Relaxed structures: amorphous SiO2/HfO2 with an oxide layer of 50% Pa and 50% Ti

Each slab has the added oxide between SiO2 below and HfO2 above. Learned potentials melted, quenched and relaxed it. DFT then relaxed only its middle, for up to 12 steps.

A slab (Hf24O114Pa4Si24Ti4), relaxed in r2SCAN:
170
Lattice="10.5 0 0 0 10.5 0 0 0 30" pbc="T T F"
O 3.967 4.629 5.447
O 3.258 1.998 5.683
O 1.226 3.705 5.739
O 4.621 7.228 5.78
Si 2.859 3.557 6.042
O 6.643 5.344 6.11
Si 5.016 5.669 6.194
O 6.356 9.007 6.445
O 9.648 1.973 6.511
O 9.304 4.615 6.49
O 8.404 7.239 6.548
O 3.869 9.921 6.499
Si 10.417 3.417 6.721
Si 4.815 8.59 6.714
O 8.76 9.915 6.672
Si 3.644 0.997 6.929
Si 8.084 5.656 6.875
Si 7.81 8.662 7.077
Si 8.967 0.831 7.46
O 5.014 1.647 7.518
O 2.965 3.715 7.654
O 4.716 5.544 7.772
O 7.546 1.38 8.018
O 2.458 1.23 8.071
O 0.539 3.223 8.24
O 4.599 8.04 8.244
O 2.336 6.853 8.428
O 8.011 5.58 8.504
Si 2.073 2.758 8.606
Si 6.07 1.26 8.665
Si 3.93 6.607 8.67
O 7.625 8.585 8.71
O 9.85 0.458 8.754
O 5.637 10.237 9.033
O 10.43 6.488 9.228
O 0.984 8.976 9.319
Si 1.246 7.385 9.526
Si 9.212 5.477 9.667
Si 6.65 9.225 9.778
O 5.888 2.235 9.913
Si 0.141 10.321 10.03
O 9.766 3.983 10.117
O 1.991 3.206 10.164
O 4.111 6.153 10.213
O 6.007 8.042 10.62
O 0.43 1.349 10.693
Si 0.454 3.005 10.781
O 7.481 10.198 10.779
O 8.521 6.032 11.019
O 1.856 7.129 11.033
Si 5.891 2.717 11.443
O 10.179 9.591 11.434
O 6.835 4.022 11.483
Si 3.282 6.553 11.56
O 4.419 3.147 11.906
Si 7.619 5.28 12.129
Si 5.794 7.814 12.201
Si 7.09 0.036 12.314
O 0.384 3.513 12.316
O 6.293 1.438 12.385
O 4.196 7.622 12.399
O 3.096 5.298 12.546
O 6.608 6.472 12.632
O 6.306 9.211 12.902
Si 9.803 9.826 13.014
O 8.469 0.283 13.098
Si 3.957 4.07 13.149
O 8.554 4.573 13.268
Si 10.067 4.022 13.626
O 9.372 8.432 13.738
O 0.393 0.081 13.941
O 2.987 3.203 14.125
O 5.244 4.461 14.058
O 0.237 5.254 14.441
O 10.11 2.768 14.653
O 7.539 6.556 15.158
Ti 8.292 8.175 15.217
Ti 0.18 1.215 15.379
O 7.184 2.767 15.553
O 7.201 9.529 15.625
O 4.547 1.247 15.759
Ti 3.391 2.726 15.794
Pa 6.404 4.889 15.834
O 2.025 1.315 16.096
O 2.033 6.568 16.127
O 4.27 8.94 16.137
O 4.938 6.261 16.221
O 9.252 0.787 16.327
Pa 6.826 0.989 16.376
Pa 0.234 5.831 16.464
O 1.999 3.835 16.717
O 8.979 4.649 16.74
Ti 3.595 7.437 16.738
O 9.328 7.859 16.718
O 4.934 3.561 16.781
Hf 3.402 0.019 17.123
O 2.061 8.945 17.253
O 5.605 10.471 17.753
O 6.917 4.728 18.383
O 7.225 2.183 18.515
Hf 8.832 3.69 18.523
O 0.248 4.804 18.501
O 3.873 1.971 18.588
O 3.995 7.255 18.591
O 1.826 0.69 18.73
Pa 1.913 3.285 18.728
O 0.28 7.291 18.702
O 7.084 7.391 18.664
Hf 8.916 8.363 18.727
O 10.374 2.353 18.76
O 3.656 4.592 18.803
Hf 5.347 3.499 18.933
O 3.677 9.621 19.071
Hf 1.649 8.926 19.204
Hf 5.605 8.864 19.175
O 7.597 9.831 19.253
O 10.229 9.732 19.409
O 8.847 4.866 20.176
Hf 3.663 6.061 20.245
Hf 7.096 6.056 20.205
Hf 3.539 0.726 20.32
Hf 0.294 0.943 20.259
Hf 7.088 0.999 20.272
Hf 0.208 6.01 20.274
O 1.88 4.914 20.447
O 5.434 4.935 20.476
O 5.471 2.285 20.647
O 8.918 7.405 20.607
O 5.452 10.254 20.624
O 8.896 1.845 20.744
O 1.966 2.27 20.737
O 1.972 7.431 20.668
O 5.459 7.473 20.739
O 1.892 10.143 20.917
O 0.18 1.053 22.38
O 3.685 1.053 22.385
O 7.182 1.055 22.383
O 0.183 6.302 22.38
O 3.684 6.303 22.383
O 7.178 6.304 22.385
O 0.184 3.578 22.575
O 3.686 3.58 22.576
O 7.179 3.581 22.577
O 0.183 8.83 22.575
O 3.685 8.83 22.576
O 7.181 8.832 22.575
Hf 1.935 2.464 22.863
Hf 5.432 2.463 22.867
Hf 8.931 2.465 22.865
Hf 1.933 7.716 22.862
Hf 5.433 7.713 22.866
Hf 8.932 7.716 22.864
Hf 3.685 5.05 23.967
Hf 7.182 5.049 23.969
Hf 0.184 5.05 23.964
Hf 0.184 10.303 23.965
Hf 3.685 10.299 23.967
Hf 7.183 10.301 23.967
O 1.929 1.096 24.337
O 5.437 1.094 24.343
O 8.935 1.094 24.34
O 1.93 6.344 24.333
O 5.433 6.343 24.341
O 8.934 6.341 24.334
O 1.936 3.902 24.39
O 5.431 3.9 24.398
O 8.932 3.9 24.391
O 1.935 9.154 24.388
O 5.434 9.151 24.394
O 8.932 9.152 24.39

A slab (Hf24O114Pa4Si24Ti4), relaxed in r2SCAN:
170
Lattice="10.5 0 0 0 10.5 0 0 0 30" pbc="T T F"
O 2.502 4.258 5.355
O 5.231 5.897 5.577
O 10.445 3.09 5.774
Si 3.899 4.96 6.005
O 7.493 2.953 6.199
O 7.966 6.501 6.234
O 4.702 3.563 6.332
Si 1.437 3.488 6.368
Si 9.06 3.06 6.714
Si 6.396 6.218 6.721
O 0.376 6.528 6.747
O 2.119 2.193 7.032
O 3.147 6.063 6.977
Si 6.14 3.351 7.082
Si 9.309 6.097 7.117
O 9.16 4.525 7.358
O 5.918 7.503 7.577
O 9.197 1.808 7.747
O 1.319 4.409 7.728
O 6.425 4.864 7.658
Si 1.668 5.991 7.668
O 5.834 2.175 8.151
O 5.696 10.062 8.316
O 3.481 0.656 8.397
Si 2.323 1.757 8.585
O 9.209 6.753 8.565
Si 6.169 8.598 8.737
Si 5.029 0.92 8.816
O 7.749 8.847 8.928
O 0.892 1.212 9.106
O 1.892 6.64 9.147
Si 9.854 1.72 9.23
Si 8.941 7.955 9.558
O 2.874 2.608 9.852
O 10.491 8.319 9.98
O 9.882 3.157 10.134
O 9.014 0.739 10.216
O 5.613 8.179 10.217
O 4.882 0.976 10.435
Si 0.891 6.983 10.356
O 10.439 5.697 10.553
O 8.315 7.463 10.953
Si 3.556 1.714 11.073
Si 9.847 4.362 11.277
O 1.822 7.241 11.638
Si 9.174 0.654 11.84
O 8.299 4.529 11.78
Si 5.752 7.717 11.768
O 2.514 0.775 11.897
O 6.343 6.247 11.9
O 3.742 5.343 12.046
O 4.157 2.75 12.058
O 9.274 9.586 12.23
O 0.016 1.38 12.336
O 4.286 7.841 12.426
Si 8.577 8.162 12.369
Si 3.085 6.74 12.558
O 7.86 1.119 12.68
O 0.192 4.436 12.69
O 6.922 8.612 12.71
Si 4.397 4.082 12.846
Si 7.138 5.116 12.752
O 6.003 4.028 13.042
Si 1.401 0.941 13.104
O 9.526 7.237 13.241
Ti 7.188 10.377 13.862
Hf 0.364 5.963 13.953
O 2.308 6.469 13.959
O 1.083 10.118 13.982
O 1.813 2.101 14.157
O 3.649 3.903 14.233
O 7.623 5.695 14.196
O 5.943 0.578 14.819
O 3.764 8.922 14.879
O 5.098 6.123 14.962
O 8.417 9.722 15.003
O 10.186 5.194 15.711
O 0.394 7.63 15.68
Si 2.083 2.049 15.779
Ti 6.837 6.202 15.832
Hf 0.492 9.74 15.839
Hf 4.04 4.698 15.916
O 6.342 8.118 16.037
O 3.497 1.356 16.116
O 0.74 1.273 16.348
O 7.73 2.129 16.404
Pa 4.029 8.019 16.433
O 2.191 3.547 16.482
Si 10.094 6.576 16.633
Hf 5.418 1.306 16.668
O 5.284 3.357 16.748
O 8.566 7.152 16.669
Ti 7.783 9.035 16.749
O 7.546 4.8 16.863
O 2.812 5.998 16.927
O 2.055 9.356 17.026
Pa 9.035 3.17 17.287
O 5.407 6.014 17.325
O 9.524 9.742 17.292
O 6.903 10.444 17.492
O 4.578 10.055 17.733
O 0.278 6.136 18.05
Hf 2.015 4.705 18.256
Hf 5.889 4.466 18.452
O 0.344 3.572 18.644
O 3.703 8.004 18.754
O 7.548 8.502 18.792
O 9.146 1.568 18.918
O 5.663 1.689 18.864
O 3.876 3.978 18.905
O 7.658 3.668 18.979
O 0.415 8.596 19.025
O 2.352 1.523 19.05
Pa 2.413 9.915 19.084
Ti 5.813 10.184 19.225
Hf 9.225 9.997 19.284
O 2.254 5.908 19.976
O 5.763 6.007 19.996
O 4.211 0.199 20.229
O 7.39 0.208 20.193
O 0.44 0.259 20.165
Hf 3.937 2.284 20.243
O 8.954 6.078 20.232
Hf 0.456 2.243 20.259
Pa 0.298 7 20.255
Hf 7.488 2.22 20.366
Hf 3.982 7.04 20.426
Hf 7.355 7.303 20.386
O 5.624 8.499 20.809
O 2.167 3.183 20.929
O 5.712 3.202 20.892
O 2.292 8.431 20.88
O 9.12 8.572 20.899
O 9.235 3.07 20.994
O 0.432 2.047 22.539
O 3.929 2.047 22.54
O 7.431 2.05 22.538
O 0.433 7.297 22.541
O 3.93 7.297 22.542
O 7.434 7.298 22.541
O 0.437 4.574 22.736
O 3.936 4.574 22.735
O 7.437 4.576 22.733
O 0.435 9.823 22.735
O 3.935 9.823 22.735
O 7.436 9.824 22.733
Hf 2.186 3.459 23.025
Hf 5.686 3.46 23.023
Hf 9.186 3.461 23.023
Hf 2.185 8.71 23.027
Hf 5.685 8.711 23.024
Hf 9.185 8.71 23.026
Hf 0.436 0.796 24.123
Hf 3.936 0.796 24.124
Hf 7.436 0.797 24.122
Hf 0.438 6.045 24.126
Hf 3.938 6.044 24.126
Hf 7.437 6.045 24.125
O 2.182 2.089 24.498
O 5.683 2.09 24.494
O 9.183 2.09 24.495
O 5.688 4.899 24.549
O 9.187 4.899 24.549
O 2.183 7.339 24.501
O 5.683 7.34 24.497
O 9.185 7.34 24.499
O 2.186 10.148 24.549
O 5.687 10.149 24.548
O 9.185 10.148 24.549
O 2.188 4.897 24.55

A slab (Hf24O114Pa4Si24Ti4), relaxed in r2SCAN:
170
Lattice="10.5 0 0 0 10.5 0 0 0 29" pbc="T T F"
O 4.016 4.548 5.112
O 1.372 5.433 5.231
O 9.2 5.596 5.184
O 5.059 8.904 5.193
O 6.581 5.103 5.318
O 3.246 7.139 5.292
O 7.426 7.683 5.357
O 7.062 10.428 5.43
O 5.934 2.507 5.476
O 8.515 2.015 5.579
O 2.529 9.743 5.57
Si 2.9 5.617 5.699
O 0.161 3.307 5.752
Si 5.436 4.038 5.783
Si 7.759 6.128 5.766
O 0.315 0.647 5.882
Si 0.003 4.905 5.905
Si 3.629 8.592 5.863
Si 6.535 8.962 5.859
Si 7.073 1.446 6.01
Si 9.963 1.967 6.282
Si 1.467 10.311 6.655
O 2.956 5.472 7.325
O 5.168 4.098 7.399
O 7.894 6.068 7.377
O 0.84 8.974 7.373
O 10.377 5.223 7.504
O 3.792 8.636 7.499
O 6.391 8.9 7.498
O 7.075 1.338 7.628
O 2.117 0.875 7.729
O 9.82 1.981 7.902
O 5.305 6.587 7.858
Si 4.356 5.309 8.123
O 4.625 1.343 8.207
Si 5.158 8.145 8.241
Si 9.157 5.873 8.357
O 9.371 9.989 8.634
Si 10.403 8.736 8.697
O 9.649 7.328 8.845
Si 3.173 1.192 8.936
Si 6.096 1.598 8.855
Si 9.742 0.976 9.194
O 6.576 3.009 9.509
O 8.755 4.792 9.498
O 3.986 5.292 9.68
O 5.102 8.323 9.816
O 3.029 2.509 9.926
O 2.997 10.42 9.936
O 6.203 0.467 10.007
O 0.615 0.943 10.082
O 0.741 8.89 10.073
Si 7.475 4.146 10.248
O 8.615 1.246 10.336
O 6.464 5.368 10.471
Si 1.539 10.193 10.639
Si 7.444 0.341 11.03
Si 4.946 5.311 10.994
O 2.775 7.877 11.184
Si 4.353 8.062 11.212
Si 3.282 2.899 11.507
O 7.716 9.358 11.572
O 7.921 3.637 11.723
O 4.518 3.947 11.727
O 4.868 6.658 11.881
O 1.972 3.563 12.202
O 4.815 9.238 12.244
O 1.747 10.067 12.238
O 3.767 1.575 12.302
O 7.011 1.028 12.469
Hf 1.78 7.971 12.914
O 10.287 4.93 12.964
Ti 7.465 2.646 13.142
O 7.697 7.08 13.156
Ti 3.71 0.075 13.318
Si 1.372 4.634 13.281
O 2.151 6.04 13.28
O 10.38 7.778 13.469
Ti 9.297 6.385 13.61
Pa 6.813 8.997 13.553
O 6.051 3.317 14.019
O 2.923 8.896 14.212
O 8.885 2.498 14.295
O 5.117 10.344 14.454
O 8.389 9.931 14.613
O 1.438 3.96 14.803
O 2.763 0.966 14.854
O 9.139 5.664 15.313
Si 5.754 3.803 15.546
O 5.354 5.37 15.542
O 6.538 8 15.456
Pa 9.477 3.712 15.92
O 0.876 9.515 15.919
Hf 2.396 2.62 16.026
Pa 9.718 0.139 16.081
O 0.459 1.991 16.215
O 4.462 3.01 16.169
O 7.201 3.54 16.276
Pa 3.115 9.732 16.261
Ti 5.441 6.958 16.391
O 3.881 7.825 16.481
O 8.614 1.59 17.022
O 3.044 1.094 17.51
O 2.438 3.647 17.898
O 9.181 4.085 17.991
O 9.328 9.499 18.038
O 6.112 6.663 18.099
O 6.199 9.306 18.088
O 5.83 1.489 18.189
O 2.104 6.425 18.196
O 9.438 6.894 18.188
O 2.181 9.237 18.159
O 5.827 4.007 18.31
Hf 7.456 2.717 18.35
Hf 4.213 2.741 18.467
Hf 0.731 7.774 18.641
Hf 7.683 8.054 18.59
O 0.661 1.135 19.409
Hf 2.083 5.006 19.555
Hf 5.823 10.495 19.618
Hf 2.41 0.122 19.664
O 7.856 1.292 19.711
Hf 6.034 5.356 19.722
Hf 9.389 5.356 19.684
Hf 9.518 0.173 19.761
O 3.962 1.444 19.955
O 4.047 4.34 20.032
O 7.67 6.562 20.022
O 0.471 3.975 20.125
O 7.594 4.023 20.097
O 0.564 6.47 20.136
O 0.582 9.175 20.186
O 7.639 9.254 20.19
O 4.143 9.379 20.151
O 2.342 5.177 21.798
O 5.844 5.178 21.797
O 9.342 5.177 21.796
O 2.341 10.429 21.809
O 5.844 10.428 21.807
O 9.341 10.429 21.812
O 2.343 2.648 21.996
O 5.84 2.65 21.997
O 9.341 2.65 21.998
O 2.342 7.903 22.002
O 5.841 7.902 22.001
O 9.342 7.902 22.002
Hf 0.592 3.763 22.279
Hf 4.091 3.763 22.281
Hf 7.59 3.764 22.279
Hf 0.592 9.017 22.294
Hf 4.093 9.015 22.291
Hf 7.592 9.016 22.293
Hf 2.342 1.18 23.391
Hf 5.841 1.178 23.39
Hf 9.34 1.181 23.393
Hf 2.341 6.425 23.384
Hf 5.841 6.425 23.384
Hf 9.341 6.424 23.384
O 0.592 2.325 23.808
O 4.09 2.323 23.812
O 7.589 2.325 23.809
O 0.591 5.129 23.754
O 4.093 5.129 23.754
O 7.594 5.13 23.754
O 0.592 7.569 23.813
O 4.09 7.569 23.814
O 7.589 7.57 23.812
O 0.593 10.383 23.769
O 4.096 10.381 23.765
O 7.59 10.383 23.768

A slab (Hf24O114Pa4Si24Ti4), relaxed in r2SCAN:
170
Lattice="10.5 0 0 0 10.5 0 0 0 30" pbc="T T F"
O 4.233 2.712 5.546
O 6.726 3.791 5.476
O 1.91 1.123 5.935
O 9.252 4.657 5.972
O 4.84 5.424 6.139
Si 5.255 3.833 6.161
O 0.233 6.815 6.289
O 0.331 9.541 6.311
Si 3.357 1.663 6.462
Si 7.985 3.82 6.504
O 4.16 0.255 6.69
O 8.288 2.269 6.822
O 8.543 8.26 6.764
Si 10.364 5.351 6.927
Si 10.164 8.204 6.924
Si 1.011 0.326 7.037
O 1.026 4.237 7.07
O 6.202 9.382 7.163
O 4.175 7.852 7.296
Si 4.406 6.244 7.505
Si 4.647 9.438 7.543
O 10.489 1.35 7.742
O 2.946 2.609 7.743
O 5.408 3.419 7.757
Si 7.622 9.087 7.817
O 7.623 4.59 7.894
O 3.037 5.492 7.896
Si 8.918 1.454 8.06
Si 2.288 4.052 8.071
O 8.337 10.475 8.154
O 1.908 10.267 8.261
O 9.9 5.67 8.459
O 10.433 8.205 8.538
Si 6.268 4.406 8.747
O 5.475 5.844 8.714
O 4.267 9.809 9.084
O 7.386 8.302 9.202
O 8.599 2.178 9.458
Si 10.288 6.881 9.465
O 1.757 3.893 9.609
Si 2.724 10.005 9.613
O 6.899 3.999 10.2
O 0.98 6.268 10.348
O 2.236 8.611 10.311
Si 8.388 3.34 10.546
O 9.049 6.914 10.512
O 9.76 4.224 10.645
O 2.396 0.697 10.65
Si 0.829 4.655 10.696
Si 7.933 8.063 10.729
O 3.519 6.344 11.411
O 6.612 7.641 11.561
Si 2.915 7.857 11.572
O 8.818 9.07 11.677
O 4.199 8.814 11.934
O 8.31 2.636 11.984
Si 1.774 0.97 12.132
O 0.461 1.93 12.108
O 1.432 4.541 12.204
Si 5.563 8.259 12.624
O 1.187 10.079 12.758
Si 9.54 2.131 12.93
O 1.928 7.539 12.86
O 3.01 1.5 13.015
O 4.228 3.812 12.95
Pa 2.994 5.459 13.267
Pa 10.206 8.724 13.322
O 5.004 6.978 13.548
O 9.036 0.735 13.562
O 5.686 1.577 13.628
Si 4.276 2.32 13.638
O 6.218 9.294 13.627
O 9.96 6.805 13.896
O 9.773 3.386 13.97
Hf 7.047 0.425 14.538
Hf 10.065 4.983 15.021
O 8.608 9.215 14.962
O 3.831 2.615 15.179
O 1.63 5.233 15.191
Ti 4.935 7.107 15.383
O 4.168 5.518 15.544
O 0.722 1.58 15.714
O 7.973 1.944 15.666
O 0.558 8.937 15.734
O 8.365 5.582 15.911
O 3.405 7.926 15.877
O 6.053 0.089 16.257
Si 9.506 9.16 16.291
O 6.4 7.366 16.437
Ti 9.485 1.984 16.462
O 2.894 0.115 16.582
Pa 2.399 2.264 16.629
O 10.26 3.764 16.712
Ti 2.2 9.001 16.817
Ti 2.666 5.83 16.897
Si 7.798 6.655 16.935
O 9.55 0.065 17.087
O 9.019 7.798 17.112
O 1.503 7.084 17.495
O 2.034 4.51 17.994
Pa 5.379 0.371 18.221
O 3.846 2.128 18.156
O 4.028 6.032 18.233
O 9.336 2.146 18.442
O 7.205 6.144 18.381
O 4.062 8.913 18.388
O 6.654 1.907 18.459
O 1.349 2.008 18.633
O 6.662 9.053 18.649
O 1.451 9.35 18.557
O 9.799 5.649 18.718
Hf 0.073 3.818 18.843
Hf 5.416 7.405 18.939
Hf 10.452 0.439 19.134
Hf 0.037 7.474 19.061
O 9.541 9.171 19.091
O 3.887 0.388 20.1
Hf 2.874 2.157 20.121
Hf 7.745 2.21 20.117
Hf 2.963 5.456 20.117
Hf 2.839 9.122 20.141
Hf 8.096 5.538 20.202
Hf 7.912 9.182 20.246
O 3.936 3.837 20.348
O 9.179 3.787 20.309
O 3.955 7.341 20.41
O 9.05 0.576 20.491
O 1.382 3.979 20.488
O 1.421 7.349 20.483
O 9.087 7.307 20.513
O 1.375 0.357 20.629
O 6.571 0.373 20.579
O 6.721 3.962 20.612
O 6.575 7.345 20.613
O 2.513 2.142 22.256
O 7.763 2.144 22.255
O 2.511 5.632 22.257
O 7.762 5.634 22.257
O 2.509 9.133 22.253
O 7.759 9.137 22.252
O 10.484 2.136 22.45
O 5.231 9.13 22.45
O 10.482 9.136 22.444
O 5.236 2.134 22.456
O 5.233 5.632 22.456
O 10.483 5.635 22.453
Hf 1.097 0.386 22.735
Hf 6.345 0.382 22.737
Hf 1.1 3.885 22.74
Hf 6.35 3.884 22.743
Hf 1.096 7.385 22.736
Hf 6.345 7.382 22.739
Hf 3.761 2.131 23.843
Hf 9.011 2.134 23.84
Hf 3.76 5.629 23.845
Hf 9.011 5.634 23.842
Hf 3.758 9.128 23.84
Hf 9.01 9.134 23.835
O 2.463 0.386 24.209
O 7.714 0.388 24.209
O 2.466 3.884 24.218
O 7.717 3.887 24.219
O 2.463 7.381 24.212
O 7.715 7.389 24.21
O 4.903 0.377 24.263
O 10.155 0.382 24.261
O 4.909 3.88 24.269
O 10.159 3.883 24.263
O 4.904 7.382 24.267
O 10.156 7.388 24.261

A slab (Hf24O114Pa4Si24Ti4), relaxed in r2SCAN:
170
Lattice="10.5 0 0 0 10.5 0 0 0 30" pbc="T T F"
O 2.177 1.953 5.32
O 4.917 3.121 5.582
O 10.025 1.533 5.738
O 7.594 2.522 5.835
O 1.139 9.95 5.84
O 7.888 10.375 5.967
Si 1.027 1.058 6.099
Si 3.613 2.255 6.093
O 4.228 0.771 6.267
Si 8.544 1.323 6.383
Si 6.32 3.353 6.419
O 6.665 4.953 6.427
O 7.317 7.693 6.364
O 0.892 7.412 6.579
O 9.104 5.886 6.7
O 3.289 8.769 6.718
O 0.946 4.78 6.921
Si 1.653 8.799 6.888
Si 7.544 6.204 7.007
Si 7.343 9.203 6.968
Si 0.102 6.146 7.229
Si 4.272 9.977 7.237
O 3.107 3.1 7.393
O 5.803 9.532 7.359
O 1.308 1.248 7.704
O 6.145 2.661 7.898
Si 2.081 4.221 7.929
O 8.712 1.345 8.028
O 8.376 9.32 8.248
O 3.034 5.487 8.284
O 1.35 9.315 8.429
O 3.615 0.023 8.622
O 7.179 6.339 8.586
Si 2.012 0.276 8.816
O 10.498 6.438 8.809
Si 8.544 0.18 9.152
O 1.32 3.647 9.24
Si 6.211 2.051 9.38
O 4.364 7.513 9.63
O 7.057 0.695 9.658
Si 3.545 6.072 9.748
O 4.779 1.729 10.086
Si 7.442 6.707 10.142
O 1.607 0.799 10.213
O 6.858 3.306 10.173
Si 0.63 6.528 10.35
O 2.194 6.711 10.337
O 9.488 0.152 10.441
O 8.351 7.98 10.544
O 9.534 3.101 10.595
O 8.276 5.422 10.627
Si 0.586 3.645 10.668
O 4.269 4.98 10.739
Si 8.147 3.864 10.952
O 6.209 7.045 11.143
Si 4.943 8.095 11.055
O 5.219 9.718 11.114
O 0.386 5.148 11.173
Si 4.766 0.76 11.438
O 0.134 7.659 11.399
Si 1.805 1.214 11.74
O 1.521 2.816 11.711
Si 9.155 7.965 11.963
Si 9.574 0.308 12.09
O 3.284 0.743 12.126
O 5.605 1.759 12.408
O 4.05 7.802 12.351
O 0.636 0.462 12.537
O 7.538 3.815 12.461
Pa 5.219 3.882 12.551
O 8.73 1.503 12.714
O 9.068 9.395 12.688
O 2.511 5.743 13.11
O 8.616 6.912 13.076
O 3.657 3.389 13.676
O 10.363 3.683 13.659
Ti 8.741 2.963 13.88
Ti 3.705 6.891 13.897
O 5.202 5.836 14.113
Pa 1.384 4.808 14.607
O 8.105 4.755 14.645
Si 8.741 6.249 14.553
O 5.913 3.406 14.707
O 10.285 6.259 14.998
O 3.779 8.541 14.956
O 4.598 1.071 15.111
O 8.862 2.156 15.444
Ti 4.229 2.763 15.513
O 2.466 6.434 15.489
O 6.62 9.476 15.454
O 2.349 3.046 15.65
Ti 4.875 9.87 15.625
O 7.686 6.892 15.661
Hf 6.347 5.074 15.787
O 1.897 10.4 15.755
O 10.127 8.879 16.197
Pa 1.898 8.701 16.442
O 0.308 4.076 16.742
O 4.584 4.392 16.673
Pa 8.198 8.912 16.759
O 7.406 3.93 17.127
O 4.186 9.782 17.296
Hf 8.921 2.39 17.378
O 7.781 0.731 17.514
Hf 1.762 2.661 17.528
O 0.203 1.389 17.643
O 3.719 2.033 17.584
O 1.709 7.13 18.09
Hf 0.231 5.483 18.25
O 9.223 6.887 18.208
O 6.68 8.743 18.232
O 5.805 6.033 18.313
O 2.134 4.369 18.569
O 1.959 9.687 18.638
Hf 4.18 4.653 18.694
O 9.217 9.546 18.84
O 9.31 4.101 18.857
Hf 3.768 0.425 18.955
Hf 7.351 4.665 19.007
O 5.696 3.567 19.346
Hf 0.337 0.268 19.433
Hf 7.455 0.155 19.48
O 5.62 0.96 19.537
O 2.044 1.645 19.502
O 9.052 1.561 19.622
Hf 5.761 7.655 19.8
Hf 2.193 7.863 19.935
O 4.066 8.833 19.893
Hf 9.195 7.819 20.031
O 3.877 6.21 20.082
O 0.402 6.193 20.184
O 7.489 6.279 20.229
O 0.464 8.839 20.454
O 7.38 8.844 20.55
O 3.821 3.639 20.919
O 7.495 3.668 20.945
O 0.42 3.547 21.131
O 0.385 1.029 21.334
O 3.854 1.115 21.295
Hf 5.594 2.46 21.291
O 7.366 1.154 21.365
Hf 2.157 2.576 21.52
Hf 9.183 2.588 21.528
O 2.146 7.026 21.928
O 5.648 7.025 21.922
O 9.16 7.021 21.926
Hf 0.417 5.488 22.126
Hf 3.917 5.491 22.125
Hf 7.422 5.489 22.124
O 2.166 4.502 22.623
O 5.668 4.505 22.621
O 9.166 4.498 22.632
O 2.151 9.596 22.604
O 5.656 9.597 22.592
O 9.151 9.592 22.607
Hf 3.898 0.197 23.141
Hf 0.396 0.194 23.151
Hf 7.399 0.196 23.153
O 2.156 1.532 23.306
O 5.655 1.532 23.309
O 9.157 1.528 23.325
Hf 2.153 7.928 23.733
Hf 5.654 7.933 23.728
Hf 9.157 7.924 23.734
O 0.407 6.674 23.871
O 3.907 6.678 23.865
O 7.407 6.679 23.862
O 3.909 9.119 24.444
O 0.403 9.114 24.453
O 7.396 9.117 24.453
